Relaxed point defects in SnZrO4 (P2/c)

Each is one defect in a periodic cell, named by the atoms that it adds and removes. Nearby atoms may have rearranged, and its site needn't be the most stable one. Unless it was free, the lattice is the bulk crystal's, which may come from another functional.

One O vacancy (O63Sn16Zr16), relaxed in HSE06:
95
Lattice="9.7069 -5.7315 -0.0849 -9.7069 -5.7315 0.0849 0.1865 5.7315 -10.4734" pbc="T T T"
O 3.944 -0.557 -10.157
O -0.942 -0.567 -10.091
O 8.806 -0.536 -10.131
O 3.705 2.256 -10.068
O 3.624 -3.467 -9.999
O -1.195 -3.431 -10.009
O -5.78 -0.583 -10.03
O -1.144 2.282 -9.995
Zr 2.648 -1.729 -9.255
Zr 7.498 -1.753 -9.224
Sn 0.15 0.968 -9.156
Sn 5.024 1.007 -9.196
Zr -7.143 -1.832 -9.095
Zr -2.274 -1.832 -9.141
Sn -4.708 0.988 -9.109
Sn 0.368 -4.488 -9.014
O 1.198 -0.685 -8.261
O 6.05 -0.6 -8.289
O 1.476 2.218 -8.294
O -3.407 2.275 -8.263
O -3.4 -3.452 -8.24
O -3.632 -0.581 -8.183
O -8.457 -0.679 -8.115
O 3.857 -5.095 -7.504
O 3.564 -2.262 -7.467
O 8.497 -2.245 -7.476
O -0.962 0.612 -7.461
O 3.847 0.59 -7.535
O -1.013 -5.156 -7.427
O -1.185 -2.252 -7.399
O -6.043 -2.249 -7.353
Sn 4.934 -0.957 -6.598
Zr -2.335 1.867 -6.556
Zr 2.538 1.875 -6.551
Sn 0.103 -6.684 -6.544
Zr -2.307 -3.896 -6.528
Sn -4.742 -0.96 -6.495
Sn 0.106 -0.954 -6.534
Zr 2.623 -3.887 -6.426
O 1.43 -2.259 -5.706
O 6.243 -2.233 -5.736
O -3.693 -5.11 -5.591
O 1.18 -5.093 -5.626
O -8.286 -2.236 -5.579
O -3.433 -2.227 -5.626
O -3.681 0.632 -5.587
O 1.189 0.612 -5.617
O 3.827 -6.304 -4.893
O 8.441 -3.485 -4.879
O 3.825 -0.613 -4.895
O -0.999 -6.354 -4.818
O -1.246 -3.491 -4.776
O 3.637 -3.478 -4.797
O -1.005 -0.613 -4.841
O -6.094 -3.475 -4.725
Zr -2.377 -7.59 -3.906
Zr 2.497 -7.569 -3.932
Sn -4.779 -4.765 -3.881
Sn 0.06 -4.771 -3.917
Sn 4.963 -4.776 -3.946
Zr -2.341 -1.868 -3.901
Zr 2.454 -1.795 -3.912
Sn 0.047 0.979 -3.925
O 1.389 -3.48 -3.085
O 6.235 -3.475 -3.095
O -3.723 -6.338 -2.963
O 1.15 -6.326 -2.988
O -8.338 -3.472 -2.976
O -3.47 -3.485 -3.008
O -3.697 -0.615 -2.972
O 1.113 -0.597 -2.996
O 3.817 -5.097 -2.268
O 8.642 -5.088 -2.314
O -1.294 -7.946 -2.164
O 3.566 -7.947 -2.187
O -5.921 -5.107 -2.195
O -1.044 -5.081 -2.206
O 3.546 -2.215 -2.209
O -1.289 -2.212 -2.14
Sn 4.907 -6.671 -1.365
Sn -4.844 -6.665 -1.256
Sn 0.007 -6.669 -1.301
Zr 2.446 -3.863 -1.327
Zr 7.329 -3.857 -1.327
Zr -2.402 -3.845 -1.255
Zr -7.277 -3.883 -1.244
Sn 0 -0.907 -1.248
O 1.325 -2.24 -0.451
O 1.312 -7.959 -0.42
O -3.544 -7.941 -0.397
O 1.116 -5.127 -0.361
O 5.95 -5.1 -0.419
O -3.516 -2.209 -0.386
O -8.585 -5.108 -0.333
O -3.788 -5.073 -0.344
